Relaxed structures from a DFT study of these cases:
- a 2-atom Ti cluster on monolayer 1T-HfS2
- a single Ti adatom on monolayer 1T-HfS2
- a 3-atom Ti cluster on monolayer 1T-HfS2
- a 4-atom Ti cluster on monolayer 1T-HfS2
- a 5-atom Ti cluster on monolayer 1T-HfS2
- a 6-atom Ti cluster on monolayer 1T-HfS2

They can include metastable forms and reference structures, such as a clean host or a free molecule. Learned potentials proposed many of the starting structures, and made any amorphous part.

A slab (Hf16S32Ti3, net moment 2 μB), relaxed in rev-vdW-DF2:
51
Lattice="14.5171 0 0 7.2586 12.5722 0 0 0 21.3752" pbc="T T F"
S 7.219 2.071 1.943
S 14.545 2.08 1.933
S 9.046 5.254 1.932
S 10.889 8.428 1.944
S 12.753 11.495 1.942
S 3.606 2.109 1.965
S 10.895 2.089 1.959
S 5.414 5.245 1.998
S 12.712 5.235 1.961
S 16.329 5.229 2.027
S 7.237 8.404 1.998
S 14.54 8.354 2.005
S 18.15 8.38 2.028
S 9.049 11.538 1.966
S 16.367 11.519 2.005
S 19.968 11.532 2.027
Hf 9.03 3.126 3.306
Hf 10.881 6.331 3.306
Hf 10.931 12.548 3.326
Hf 10.9 0.019 3.444
Hf 5.415 3.141 3.432
Hf 12.766 3.106 3.361
Hf 7.234 6.3 3.434
Hf 14.508 6.266 3.445
Hf 12.722 9.42 3.439
Hf 9.061 9.454 3.433
Hf 14.534 12.56 3.439
Hf 14.527 0.046 3.45
Hf 16.298 3.111 3.451
Hf 18.124 6.275 3.476
Hf 16.348 9.419 3.471
Hf 19.96 9.454 3.477
S 7.265 4.176 4.841
S 10.784 4.25 4.843
S 9.089 7.335 4.842
S 1.984 0.949 4.937
S 5.448 1.033 4.854
S 9.067 1.092 4.867
S 3.614 4.16 4.923
S 5.453 7.329 4.911
S 12.661 7.317 4.867
S 16.324 7.329 4.925
S 7.277 10.505 4.923
S 10.902 10.48 4.854
S 14.512 10.48 4.903
S 18.146 10.487 4.925
S 12.664 1.049 5.023
S 14.498 4.225 5.025
Ti 14.68 2.003 5.928
Ti 12.51 3.254 6.195
Ti 13.6 2.53 8.303

A slab (Hf16S32Ti4, net moment 2 μB), relaxed in r2SCAN+rVV10:
52
Lattice="14.534 0 0 7.267 12.5868 0 0 0 21.4" pbc="T T F"
S 9.084 5.17 1.887
S 7.253 8.421 1.912
S 10.919 8.419 1.904
S 9.076 11.564 1.946
S 12.747 11.588 1.949
S 7.223 2.113 2.004
S 10.943 2.111 2.015
S 5.426 5.234 2.012
S 12.744 5.225 2.018
S 14.545 8.363 1.998
S 18.169 8.37 2.002
S 16.355 11.539 2.012
S 19.963 11.59 1.974
S 3.589 2.112 2.051
S 14.576 2.099 2.058
S 16.352 5.215 2.096
Hf 9.075 3.102 3.317
Hf 7.332 6.328 3.343
Hf 10.835 6.318 3.309
Hf 12.688 9.479 3.341
Hf 5.376 3.128 3.436
Hf 12.795 3.107 3.439
Hf 3.641 6.3 3.443
Hf 16.345 9.442 3.435
Hf 5.486 9.482 3.35
Hf 9.085 9.462 3.399
Hf 10.874 12.522 3.441
Hf 14.508 12.565 3.446
Hf 14.53 6.3 3.459
Hf 7.3 12.505 3.468
Hf 18.178 12.56 3.459
Hf 1.817 3.106 3.572
S 9.101 7.299 4.701
S 5.446 1.049 4.893
S 9.076 1.084 4.851
S 12.713 1.05 4.906
S 3.657 4.212 4.949
S 7.26 4.193 4.919
S 10.88 4.205 4.922
S 16.35 7.343 4.904
S 5.521 7.367 4.922
S 12.642 7.371 4.914
S 14.528 10.48 4.867
S 18.17 10.473 4.87
S 11.104 10.551 4.935
S 1.824 1.004 5.022
S 14.5 4.204 4.95
S 7.086 10.528 4.965
Ti 10.659 8.44 5.847
Ti 9.099 11.309 5.812
Ti 9.061 5.356 5.903
Ti 7.509 8.377 5.858

A slab (Hf16S32Ti4, net moment 2 μB), relaxed in r2SCAN+rVV10:
52
Lattice="14.534 0 0 7.267 12.5868 0 0 0 21.4" pbc="T T F"
S 9.083 5.194 1.931
S 12.754 11.562 1.928
S 19.947 11.561 1.929
S 3.607 2.114 2
S 7.259 2.103 1.968
S 10.909 2.103 1.967
S 14.56 2.115 2
S 5.441 5.274 2.019
S 12.726 5.275 2.018
S 7.251 8.393 1.972
S 10.917 8.391 1.97
S 14.549 8.368 2.014
S 18.153 8.368 2.016
S 9.083 11.488 2.028
S 16.351 11.521 1.993
S 16.352 5.251 2.085
Hf 7.267 0.009 3.405
Hf 10.9 0.01 3.406
Hf 9.083 3.146 3.385
Hf 5.441 3.157 3.386
Hf 12.725 3.159 3.387
Hf 7.359 6.304 3.429
Hf 10.809 6.305 3.429
Hf 9.085 9.318 3.445
Hf 12.719 9.459 3.355
Hf 19.982 9.457 3.357
Hf 10.921 12.571 3.379
Hf 21.778 12.573 3.377
Hf 1.817 3.135 3.498
Hf 3.656 6.29 3.483
Hf 14.513 6.29 3.481
Hf 16.351 9.445 3.462
S 5.447 1.051 4.85
S 1.816 1.012 4.942
S 9.083 1.058 4.855
S 12.721 1.052 4.85
S 7.209 4.137 4.921
S 10.959 4.136 4.921
S 3.653 4.188 4.912
S 14.514 4.189 4.911
S 9.084 7.238 4.904
S 16.35 7.349 4.917
S 14.522 10.498 4.863
S 18.179 10.499 4.864
S 7.058 10.598 4.922
S 11.108 10.595 4.919
S 5.511 7.386 4.964
S 12.658 7.387 4.963
Ti 9.085 11.319 5.826
Ti 9.083 5.17 5.865
Ti 7.5 8.517 5.9
Ti 10.673 8.515 5.897

A slab (Hf16S32Ti4, net moment 2 μB), relaxed in r2SCAN+rVV10:
52
Lattice="14.534 0 0 7.267 12.5868 0 0 0 21.4" pbc="T T F"
S 7.249 2.106 1.93
S 14.559 2.113 1.898
S 18.166 8.371 1.932
S 16.339 11.531 1.92
S 3.639 2.072 1.969
S 10.893 2.081 1.963
S 5.473 5.258 1.977
S 9.128 5.278 2.043
S 12.675 5.299 2.019
S 16.331 5.263 1.969
S 7.317 8.413 2.044
S 14.486 8.415 2.037
S 9.11 11.475 2.019
S 12.713 11.484 2.036
S 19.967 11.538 1.961
S 10.901 8.391 2.141
Hf 0.016 0 3.303
Hf 12.726 3.161 3.303
Hf 7.295 -0.001 3.363
Hf 1.821 3.149 3.385
Hf 5.453 3.145 3.398
Hf 9.076 3.125 3.354
Hf 18.168 6.297 3.399
Hf 19.959 9.446 3.357
Hf 16.366 9.466 3.367
Hf 3.649 0.016 3.452
Hf 7.252 6.286 3.46
Hf 14.556 6.3 3.453
Hf 12.723 9.444 3.544
Hf 18.108 12.548 3.46
Hf 10.898 6.295 3.556
Hf 9.083 9.438 3.555
S 1.796 1.054 4.832
S 3.63 4.193 4.831
S 14.528 4.175 4.832
S 5.461 1.057 4.857
S 8.875 1.176 4.914
S 12.915 1.164 4.85
S 7.262 4.185 4.856
S 5.439 7.342 4.857
S 16.363 7.346 4.859
S 18.172 10.242 4.917
S 10.92 4.081 4.967
S 9.059 7.328 4.971
S 12.746 7.326 4.961
S 10.9 10.523 4.96
S 14.613 10.536 4.983
S 7.179 10.564 4.967
Ti 10.916 1.717 5.916
Ti 16.643 11.707 5.867
Ti 19.665 11.74 5.912
Ti 10.951 0.039 8.007

A slab (Hf16S32Ti4, net moment 2 μB), relaxed in r2SCAN+rVV10:
52
Lattice="14.534 0 0 7.267 12.5868 0 0 0 21.4" pbc="T T F"
S 12.712 5.224 1.915
S 14.542 8.398 1.931
S 9.063 11.544 1.915
S 12.727 11.542 1.93
S 16.371 11.55 1.93
S 3.675 2.134 2.029
S 7.224 2.126 2.04
S 10.876 2.107 1.975
S 14.555 2.11 1.969
S 9.02 5.262 2.032
S 16.403 5.263 2.029
S 7.25 8.328 2.033
S 18.17 8.34 2.04
S 10.925 8.405 1.97
S 19.98 11.512 1.975
S 5.449 5.244 2.141
Hf 10.9 6.287 3.324
Hf 14.526 6.317 3.333
Hf 9.078 9.444 3.324
Hf 10.917 12.568 3.334
Hf 0.003 0.001 3.395
Hf 10.899 -0.001 3.403
Hf 12.719 3.149 3.395
Hf 16.317 9.46 3.367
Hf 14.534 12.548 3.366
Hf 5.447 3.134 3.542
Hf 9.088 3.122 3.455
Hf 16.332 3.136 3.454
Hf 18.155 6.297 3.542
Hf 12.778 9.475 3.469
Hf 19.965 9.456 3.455
Hf 7.257 6.288 3.558
S 1.82 1.031 4.844
S 12.722 1.052 4.832
S 10.914 4.208 4.84
S 14.52 4.208 4.844
S 7.284 10.494 4.84
S 9.091 1.041 4.862
S 12.709 7.116 4.881
S 18.165 10.499 4.862
S 10.7 10.595 4.881
S 14.758 10.618 4.932
S 5.441 0.943 4.973
S 3.604 4.179 4.954
S 7.291 4.176 4.963
S 5.446 7.372 4.963
S 9.177 7.396 4.969
S 16.254 7.387 4.973
Ti 11.22 8.576 5.935
Ti 14.224 8.564 5.881
Ti 12.712 11.183 5.88
Ti 12.522 9.327 8.009

A slab (Hf16S32Ti4, net moment 4 μB), relaxed in r2SCAN+rVV10:
52
Lattice="14.534 0 0 7.267 12.5868 0 0 0 21.4" pbc="T T F"
S 5.441 5.239 1.932
S 12.718 5.242 1.947
S 16.343 11.52 1.934
S 3.664 2.071 2.04
S 7.291 2.098 1.953
S 10.859 2.112 2.011
S 14.564 2.071 2.01
S 9.112 5.202 1.955
S 16.318 5.202 1.954
S 7.302 8.396 2.011
S 10.866 8.384 2.048
S 14.501 8.39 1.979
S 18.18 8.394 1.951
S 12.697 11.548 2.029
S 20.011 11.592 1.987
S 9.096 11.574 2.07
Hf 7.301 6.221 3.301
Hf 18.124 6.249 3.317
Hf 19.973 9.501 3.341
Hf 7.297 0.032 3.383
Hf 10.856 0.014 3.379
Hf 5.552 3.145 3.417
Hf 12.705 3.127 3.382
Hf 10.901 6.239 3.396
Hf 14.51 6.277 3.414
Hf 12.717 9.441 3.45
Hf 16.33 9.44 3.386
Hf 9.088 9.53 3.434
Hf 3.689 0.042 3.509
Hf 14.516 0.047 3.507
Hf 1.838 3.133 3.455
Hf 9.027 3.168 3.562
S 3.653 4.231 4.846
S 16.354 7.332 4.806
S 5.352 7.392 4.835
S 18.167 10.479 4.826
S 1.822 1.07 4.936
S 14.541 4.192 4.863
S 11.137 4.284 4.946
S 12.711 7.325 4.868
S 7.242 10.457 4.894
S 10.901 10.472 4.921
S 14.546 10.484 4.86
S 9.078 0.814 4.972
S 12.696 1.038 4.958
S 5.491 1.056 4.99
S 7.084 4.366 5.005
S 9.059 7.278 5.014
Ti 7.456 2.249 5.832
Ti 10.75 2.189 5.843
Ti 9.155 4.962 5.942
Ti 7.098 6.509 6.244

A slab (Hf16S32Ti4, net moment 8 μB), relaxed in r2SCAN+rVV10:
52
Lattice="14.534 0 0 7.267 12.5868 0 0 0 21.4" pbc="T T F"
S 3.609 2.094 1.973
S 7.29 2.094 1.971
S 10.915 2.106 2.006
S 14.52 2.106 2.009
S 5.45 5.238 1.982
S 12.717 5.228 2.009
S 9.056 5.262 2.024
S 16.38 5.261 2.025
S 7.275 8.396 1.983
S 10.914 8.373 1.975
S 14.518 8.372 1.973
S 18.162 8.394 1.983
S 12.716 11.537 2.006
S 19.985 11.505 2.024
S 9.075 11.559 1.974
S 16.359 11.56 1.97
Hf 5.449 3.121 3.308
Hf 9.105 9.453 3.313
Hf 16.328 9.452 3.307
Hf 3.628 0.002 3.446
Hf 7.271 0.002 3.445
Hf 10.925 0.011 3.41
Hf 14.509 0.009 3.415
Hf 9.105 3.163 3.411
Hf 16.331 3.164 3.414
Hf 10.896 6.268 3.415
Hf 14.539 6.267 3.414
Hf 12.716 9.434 3.446
Hf 12.719 3.147 3.492
Hf 3.721 6.343 3.488
Hf 7.182 6.344 3.487
Hf 5.452 9.341 3.487
S 12.715 1.037 4.903
S 1.813 1.052 4.862
S 5.45 1.071 4.855
S 9.088 1.052 4.859
S 3.627 4.135 4.926
S 7.272 4.134 4.924
S 10.889 4.2 4.903
S 14.543 4.201 4.905
S 12.718 7.337 4.862
S 9.139 7.365 4.928
S 16.296 7.368 4.926
S 7.314 10.527 4.928
S 10.882 10.478 4.857
S 14.554 10.478 4.855
S 18.117 10.525 4.923
S 5.453 7.343 4.978
Ti 5.449 5.272 5.949
Ti 7.244 8.379 5.95
Ti 18.193 8.377 5.95
Ti 5.427 7.333 7.668

A slab (Hf16S32Ti4, net moment 8 μB), relaxed in r2SCAN+rVV10:
52
Lattice="14.534 0 0 7.267 12.5868 0 0 0 21.4" pbc="T T F"
S 5.375 5.214 1.945
S 9.084 5.233 1.882
S 12.831 5.184 1.907
S 7.188 8.386 1.934
S 10.959 8.424 1.878
S 9.092 11.63 1.931
S 3.68 2.143 2.038
S 7.234 2.066 1.998
S 10.853 2.062 2.034
S 14.529 2.093 1.986
S 16.375 5.244 2.007
S 14.575 8.386 2.035
S 12.712 11.542 2.045
S 18.112 8.352 2.073
S 16.323 11.531 2.091
S 19.937 11.521 2.069
Hf 9.072 9.481 3.134
Hf 11.001 6.222 3.168
Hf 7.203 6.193 3.269
Hf 3.666 0.1 3.404
Hf 14.537 0.065 3.43
Hf 12.685 3.119 3.432
Hf 1.84 3.16 3.417
Hf 8.969 3.188 3.422
Hf 12.774 9.426 3.417
Hf 19.911 9.418 3.402
Hf 10.84 0.021 3.497
Hf 7.24 0.059 3.501
Hf 3.669 6.211 3.523
Hf 14.592 6.26 3.478
Hf 16.35 9.436 3.53
Hf 5.565 3.243 3.572
S 9.268 7.354 4.706
S 10.906 4.268 4.791
S 12.679 7.306 4.793
S 1.791 1.015 4.887
S 12.722 1.059 4.9
S 14.514 4.17 4.879
S 7.274 10.45 4.852
S 10.839 10.459 4.855
S 14.492 10.484 4.937
S 18.184 10.47 4.943
S 5.364 1.026 5.006
S 9.077 1.085 5.024
S 3.511 4.11 5
S 7.461 4.425 4.999
S 5.481 7.307 5.01
S 16.357 7.308 4.954
Ti 7.146 2.288 5.871
Ti 5.414 5.038 5.972
Ti 9.015 9.303 6.079
Ti 7.52 6.707 6.171

A slab (Hf16S32Ti4, net moment 2 μB), relaxed in PBEsol:
52
Lattice="14.3895 0 0 7.1948 12.4617 0 0 0 21.1873" pbc="T T F"
S 7.218 2.072 1.902
S 10.767 2.071 1.892
S 9.018 5.138 1.908
S 16.145 5.135 1.908
S 5.377 5.175 1.867
S 12.581 5.203 1.899
S 14.347 8.314 1.946
S 17.994 8.331 1.907
S 16.18 11.402 1.898
S 3.629 2.043 2.008
S 14.424 2.031 1.964
S 7.237 8.337 1.972
S 10.751 8.302 2.027
S 12.564 11.435 2.003
S 9.012 11.458 2.041
S 19.817 11.488 1.955
Hf 7.237 0.024 3.35
Hf 12.562 3.101 3.289
Hf 7.199 6.189 3.253
Hf 17.944 6.198 3.257
Hf 19.762 9.423 3.321
Hf 10.738 0.041 3.368
Hf 1.814 3.113 3.44
Hf 5.488 3.116 3.366
Hf 10.777 6.168 3.38
Hf 14.366 6.22 3.382
Hf 12.591 9.339 3.441
Hf 16.168 9.35 3.366
Hf 8.996 9.427 3.42
Hf 3.642 0.03 3.495
Hf 14.375 0.036 3.482
Hf 9.008 3.086 3.454
S 14.374 4.141 4.826
S 3.631 4.196 4.814
S 5.291 7.307 4.796
S 16.197 7.253 4.781
S 14.402 10.387 4.848
S 17.983 10.386 4.817
S 8.972 0.8 4.944
S 1.805 1.06 4.924
S 12.556 1.063 4.935
S 11.042 4.221 4.901
S 7.062 4.315 4.937
S 12.586 7.245 4.852
S 7.164 10.364 4.889
S 10.791 10.375 4.919
S 5.469 1.082 4.972
S 8.969 7.164 5.024
Ti 7.421 2.237 5.817
Ti 10.597 2.162 5.783
Ti 9.1 4.849 5.93
Ti 7.027 6.383 6.071

A slab (Hf16S32Ti4, net moment 2 μB), relaxed in rev-vdW-DF2:
52
Lattice="14.5171 0 0 7.2586 12.5722 0 0 0 21.3752" pbc="T T F"
S 7.282 2.087 1.933
S 10.867 2.091 1.924
S 5.42 5.222 1.89
S 12.697 5.243 1.923
S 16.289 5.181 1.93
S 18.153 8.402 1.929
S 16.325 11.502 1.918
S 3.659 2.064 2.031
S 14.549 2.051 1.996
S 9.091 5.181 1.961
S 7.299 8.411 1.996
S 10.846 8.373 2.046
S 14.478 8.385 1.967
S 12.675 11.535 2.022
S 19.992 11.588 1.982
S 9.09 11.569 2.067
Hf 12.675 3.126 3.328
Hf 7.247 6.249 3.28
Hf 18.1 6.25 3.283
Hf 19.934 9.509 3.346
Hf 7.303 0.021 3.374
Hf 10.829 0.042 3.396
Hf 5.54 3.143 3.398
Hf 10.886 6.224 3.396
Hf 14.499 6.276 3.414
Hf 16.311 9.433 3.392
Hf 9.077 9.528 3.436
Hf 3.686 0.039 3.523
Hf 14.497 0.041 3.517
Hf 1.833 3.138 3.471
Hf 9.09 3.095 3.506
Hf 12.705 9.424 3.464
S 3.66 4.233 4.848
S 16.339 7.318 4.813
S 5.329 7.374 4.832
S 18.143 10.474 4.848
S 14.508 4.181 4.861
S 12.7 7.314 4.881
S 7.231 10.453 4.919
S 10.887 10.466 4.944
S 14.528 10.471 4.878
S 9.048 0.784 4.992
S 1.822 1.07 4.957
S 5.515 1.087 5.007
S 12.662 1.072 4.976
S 11.148 4.27 4.951
S 7.106 4.364 4.987
S 9.069 7.234 5.06
Ti 10.67 2.188 5.831
Ti 7.496 2.262 5.859
Ti 9.169 4.87 5.991
Ti 7.105 6.47 6.11

A slab (Hf16S32Ti4, net moment 1.8 μB), relaxed in PBEsol:
52
Lattice="14.3895 0 0 7.1948 12.4617 0 0 0 21.1873" pbc="T T F"
S 10.765 2.087 1.936
S 14.413 2.09 1.93
S 12.588 5.173 1.876
S 10.815 8.321 1.903
S 14.398 8.313 1.871
S 8.975 11.431 1.876
S 12.599 11.429 1.871
S 16.202 11.431 1.895
S 19.78 11.395 1.936
S 3.643 2.123 1.987
S 7.147 2.113 2
S 8.926 5.209 1.99
S 16.251 5.209 1.987
S 7.176 8.241 1.99
S 17.994 8.249 2
S 5.396 5.192 2.097
Hf 10.785 6.228 3.29
Hf 14.391 6.246 3.292
Hf 8.988 9.343 3.29
Hf 16.166 9.353 3.33
Hf 14.384 12.438 3.331
Hf 10.806 12.455 3.294
Hf 0.002 -0.001 3.365
Hf 8.999 3.092 3.427
Hf 12.591 3.118 3.365
Hf 16.169 3.104 3.424
Hf 12.64 9.376 3.38
Hf 19.768 9.363 3.427
Hf 17.983 12.46 3.372
Hf 5.394 3.113 3.521
Hf 7.183 6.224 3.529
Hf 17.984 6.23 3.521
S 1.808 1.015 4.822
S 8.995 1.027 4.841
S 12.594 1.04 4.81
S 10.807 4.175 4.817
S 14.374 4.174 4.821
S 12.585 7.045 4.843
S 7.22 10.387 4.818
S 17.978 10.392 4.841
S 10.594 10.493 4.845
S 3.565 4.135 4.939
S 7.222 4.136 4.945
S 5.394 7.302 4.945
S 14.602 10.507 4.883
S 5.384 0.941 4.956
S 9.086 7.322 4.951
S 16.099 7.308 4.955
Ti 14.095 8.465 5.821
Ti 12.581 11.09 5.82
Ti 11.1 8.485 5.859
Ti 12.56 9.33 7.844

A slab (Hf16S32Ti4, net moment 2 μB), relaxed in rev-vdW-DF2:
52
Lattice="14.5171 0 0 7.2586 12.5722 0 0 0 21.3752" pbc="T T F"
S 12.699 5.216 1.899
S 10.914 8.397 1.939
S 14.528 8.387 1.9
S 9.052 11.533 1.9
S 12.713 11.531 1.9
S 16.348 11.534 1.922
S 3.672 2.14 2.011
S 7.214 2.128 2.026
S 10.863 2.103 1.965
S 14.538 2.107 1.959
S 9.006 5.252 2.013
S 16.392 5.252 2.01
S 7.237 8.316 2.013
S 18.153 8.326 2.026
S 19.956 11.499 1.965
S 5.445 5.239 2.121
Hf 10.878 6.28 3.31
Hf 14.519 6.303 3.315
Hf 9.064 9.424 3.31
Hf 10.904 12.565 3.316
Hf 0.002 -0.001 3.4
Hf 12.703 3.145 3.4
Hf 16.303 9.438 3.361
Hf 12.763 9.465 3.431
Hf 14.51 12.542 3.362
Hf 18.142 12.57 3.407
Hf 5.442 3.138 3.545
Hf 9.078 3.115 3.458
Hf 16.311 3.131 3.456
Hf 18.142 6.286 3.545
Hf 19.94 9.448 3.457
Hf 7.246 6.279 3.559
S 12.706 1.05 4.848
S 1.824 1.026 4.856
S 9.077 1.039 4.879
S 10.9 4.211 4.851
S 14.503 4.21 4.855
S 12.695 7.096 4.883
S 7.282 10.477 4.851
S 18.141 10.484 4.878
S 10.678 10.589 4.884
S 14.745 10.607 4.934
S 5.43 0.948 4.985
S 3.599 4.173 4.969
S 7.284 4.173 4.977
S 5.442 7.364 4.977
S 9.169 7.389 4.978
S 16.239 7.372 4.984
Ti 14.211 8.544 5.867
Ti 11.213 8.569 5.914
Ti 12.691 11.178 5.866
Ti 12.659 9.407 7.919

A slab (Hf16S32Ti5, net moment 6 μB), relaxed in r2SCAN+rVV10:
53
Lattice="14.534 0 0 7.267 12.5868 0 0 0 21.4" pbc="T T F"
S 16.382 5.315 1.807
S 3.685 2.009 1.921
S 14.547 2.043 1.888
S 5.539 5.266 1.909
S 12.638 5.286 1.865
S 10.869 2.076 2.032
S 9.083 5.195 2.009
S 7.275 8.406 2.018
S 18.146 8.44 2.009
S 14.52 8.472 2.02
S 9.103 11.467 1.988
S 19.951 11.542 2.023
S 7.273 2.044 2.071
S 10.929 8.417 2.059
S 12.743 11.538 2.095
S 16.321 11.564 2.137
Hf 1.879 3.191 3.228
Hf 14.517 6.263 3.247
Hf 12.784 3.186 3.333
Hf 3.665 6.234 3.322
Hf 10.856 6.291 3.34
Hf 0.026 0.006 3.38
Hf 5.386 3.186 3.408
Hf 7.256 6.294 3.421
Hf 19.968 9.458 3.437
Hf 10.908 0.014 3.509
Hf 9.063 3.091 3.451
Hf 9.05 9.445 3.488
Hf 16.363 9.429 3.495
Hf 12.722 9.495 3.502
Hf 10.843 12.585 3.456
Hf 7.244 0.024 3.591
S 14.609 4.255 4.587
S 3.643 4.25 4.75
S 1.758 0.95 4.92
S 12.772 1.109 4.933
S 10.913 4.176 4.938
S 16.347 7.249 4.91
S 9.095 7.299 4.887
S 12.741 7.254 4.933
S 5.443 7.386 4.923
S 7.25 10.512 4.901
S 10.882 10.488 4.944
S 18.171 10.483 4.943
S 5.359 1.115 5.018
S 9.095 1.063 4.992
S 7.283 4.175 4.952
S 14.527 10.459 4.988
Ti 5.385 5.222 5.827
Ti 3.384 2.318 5.906
Ti 14.622 2.395 5.859
Ti 12.918 5.044 5.852
Ti 16.336 4.952 5.857

A slab (Hf16S32Ti5, net moment 4 μB), relaxed in r2SCAN+rVV10:
53
Lattice="14.534 0 0 7.267 12.5868 0 0 0 21.4" pbc="T T F"
S 10.889 2.051 1.88
S 5.418 5.224 1.944
S 9.085 5.287 1.892
S 12.751 5.285 1.87
S 10.887 8.48 1.931
S 14.572 2.047 2.038
S 7.231 2.068 2.002
S 16.352 5.19 1.996
S 14.54 8.436 1.962
S 18.175 8.398 1.984
S 7.272 8.46 1.972
S 16.322 11.525 1.961
S 20.069 11.556 2.017
S 3.614 2.017 2.125
S 12.661 11.546 2.104
S 9.115 11.558 2.147
Hf 9.088 3.18 3.333
Hf 12.689 3.182 3.281
Hf 7.292 6.323 3.285
Hf 14.496 6.327 3.338
Hf 18.196 12.555 3.293
Hf 5.436 3.168 3.414
Hf 18.155 6.302 3.399
Hf 10.946 6.404 3.366
Hf 16.335 9.414 3.424
Hf 14.512 12.534 3.411
Hf 1.818 3.147 3.481
Hf 5.458 9.416 3.45
Hf 9.112 9.369 3.502
Hf 12.68 9.356 3.496
Hf 10.889 12.51 3.622
Hf 7.301 12.576 3.556
S 10.915 4.256 4.575
S 5.452 7.325 4.837
S 16.356 7.328 4.848
S 18.17 10.514 4.83
S 9.17 0.889 4.897
S 12.62 1.131 4.925
S 3.636 4.213 4.896
S 14.472 4.202 4.92
S 7.148 4.327 4.883
S 7.251 10.463 4.945
S 14.553 10.484 4.904
S 1.8 1.073 5.01
S 5.558 1.099 5.038
S 8.939 7.291 4.959
S 12.926 7.347 4.963
S 10.899 10.425 5.077
Ti 9.201 5.035 5.838
Ti 10.934 8.119 5.82
Ti 7.58 2.266 5.915
Ti 12.475 5.211 5.888
Ti 10.698 2.47 5.967

A slab (Hf16S32Ti5, net moment 4 μB), relaxed in r2SCAN+rVV10:
53
Lattice="14.534 0 0 7.267 12.5868 0 0 0 21.4" pbc="T T F"
S 3.57 2.092 1.889
S 7.3 2.087 1.913
S 10.928 2.083 1.929
S 14.494 2.083 1.922
S 9.036 11.497 1.922
S 5.466 5.305 2.037
S 9.039 5.279 2.034
S 12.708 5.264 1.97
S 16.395 5.282 1.994
S 10.874 8.395 1.997
S 14.582 8.379 1.953
S 12.701 11.539 1.962
S 16.378 11.512 1.964
S 7.249 8.407 2.142
S 18.215 8.423 2.114
S 19.981 11.476 2.055
Hf 5.422 3.12 3.224
Hf 9.109 3.103 3.349
Hf 16.318 3.129 3.331
Hf 12.76 9.459 3.311
Hf 0.007 -0.001 3.409
Hf 10.889 0.002 3.431
Hf 12.71 3.143 3.378
Hf 10.912 6.305 3.435
Hf 14.529 6.295 3.406
Hf 14.579 12.543 3.413
Hf 10.795 12.558 3.402
Hf 7.295 6.316 3.535
Hf 18.156 6.331 3.493
Hf 9.122 9.51 3.473
Hf 16.331 9.477 3.458
Hf 5.477 9.47 3.586
S 5.397 1.074 4.643
S 10.903 4.188 4.838
S 14.531 4.198 4.827
S 12.732 7.345 4.843
S 12.723 1.065 4.867
S 1.625 1.188 4.908
S 9.27 1.181 4.93
S 3.643 4.141 4.9
S 7.22 4.052 4.921
S 16.328 7.341 4.91
S 9.115 7.354 4.938
S 5.449 7.313 4.985
S 14.478 10.321 4.97
S 11.054 10.391 4.985
S 7.303 10.535 5.044
S 18.122 10.535 5.035
Ti 9.326 11.677 5.817
Ti 7.206 1.722 5.893
Ti 3.631 1.885 5.855
Ti 16.143 11.673 5.852
Ti 12.854 11.758 5.949

A slab (Hf16S32Ti5, net moment 4 μB), relaxed in r2SCAN+rVV10:
53
Lattice="14.534 0 0 7.267 12.5868 0 0 0 21.4" pbc="T T F"
S 7.259 2.048 1.831
S 5.403 5.268 1.845
S 3.547 2.059 1.907
S 9.167 5.296 1.874
S 12.669 11.48 1.943
S 10.982 2.072 2.02
S 16.279 5.229 1.961
S 10.868 8.402 2.043
S 14.529 8.383 2.013
S 18.207 8.445 1.994
S 7.278 8.462 2.018
S 16.421 11.542 1.987
S 14.524 2.069 2.131
S 12.715 5.21 2.058
S 9.042 11.55 2.111
S 20.049 11.574 2.14
Hf 9.076 3.16 3.225
Hf 7.241 -0.001 3.276
Hf 5.363 3.106 3.303
Hf 7.273 6.271 3.266
Hf 18.153 6.271 3.288
Hf 3.649 0.044 3.445
Hf 10.921 6.307 3.443
Hf 16.346 9.437 3.429
Hf 12.717 9.459 3.446
Hf 1.872 3.143 3.47
Hf 12.75 3.142 3.534
Hf 14.55 6.291 3.46
Hf 5.46 9.449 3.49
Hf 9.088 9.46 3.512
Hf 18.181 12.581 3.493
Hf 0.052 0.026 3.64
S 7.249 4.153 4.508
S 16.381 7.348 4.849
S 14.548 10.517 4.839
S 5.527 0.862 4.873
S 9.028 1.1 4.878
S 10.799 4.185 4.939
S 14.554 4.212 4.946
S 3.522 4.366 4.899
S 5.47 7.265 4.89
S 9.035 7.296 4.94
S 12.706 7.342 4.898
S 10.924 10.504 4.923
S 18.156 10.48 4.922
S 12.691 1.063 5.003
S 7.271 10.458 5
S 1.931 1.109 5.079
Ti 7.086 2.302 5.844
Ti 5.595 4.98 5.847
Ti 4.003 2.306 5.865
Ti 8.73 5.102 5.931
Ti 6.598 3.777 7.823

A slab (Hf16S32Ti5, net moment 2 μB), relaxed in r2SCAN+rVV10:
53
Lattice="14.534 0 0 7.267 12.5868 0 0 0 21.4" pbc="T T F"
S 7.268 1.993 1.846
S 5.407 5.289 1.837
S 9.124 5.289 1.839
S 7.266 8.512 1.911
S 3.57 2.028 2.008
S 10.967 2.027 2.008
S 12.749 5.191 1.979
S 16.321 5.193 1.981
S 14.535 8.41 2.02
S 10.924 8.466 1.963
S 18.144 8.469 1.964
S 14.535 2.011 2.131
S 9.054 11.554 2.133
S 12.677 11.563 2.066
S 16.39 11.563 2.067
S 20.014 11.554 2.135
Hf 5.454 3.148 3.209
Hf 9.081 3.146 3.205
Hf 10.887 6.323 3.295
Hf 18.183 6.328 3.297
Hf 7.257 6.434 3.318
Hf 14.535 6.297 3.417
Hf 14.533 12.562 3.41
Hf 12.725 3.149 3.471
Hf 16.342 3.147 3.467
Hf 5.48 9.378 3.494
Hf 9.051 9.377 3.491
Hf 12.7 9.42 3.467
Hf 16.365 9.422 3.471
Hf 10.851 12.549 3.533
Hf 18.218 12.549 3.535
Hf 7.267 12.523 3.648
S 7.271 4.244 4.442
S 5.494 1.15 4.935
S 9.04 1.152 4.935
S 3.705 4.197 4.858
S 10.834 4.194 4.858
S 14.536 4.208 4.909
S 5.253 7.335 4.908
S 9.278 7.332 4.905
S 12.709 7.31 4.853
S 16.358 7.31 4.854
S 14.533 10.516 4.894
S 1.843 1.071 5.002
S 12.694 1.07 5.003
S 10.907 10.466 4.954
S 18.16 10.467 4.957
S 7.268 10.367 5.096
Ti 5.725 5.205 5.821
Ti 8.816 5.202 5.827
Ti 7.267 7.995 5.845
Ti 7.266 2.561 5.982
Ti 7.283 4.737 7.818
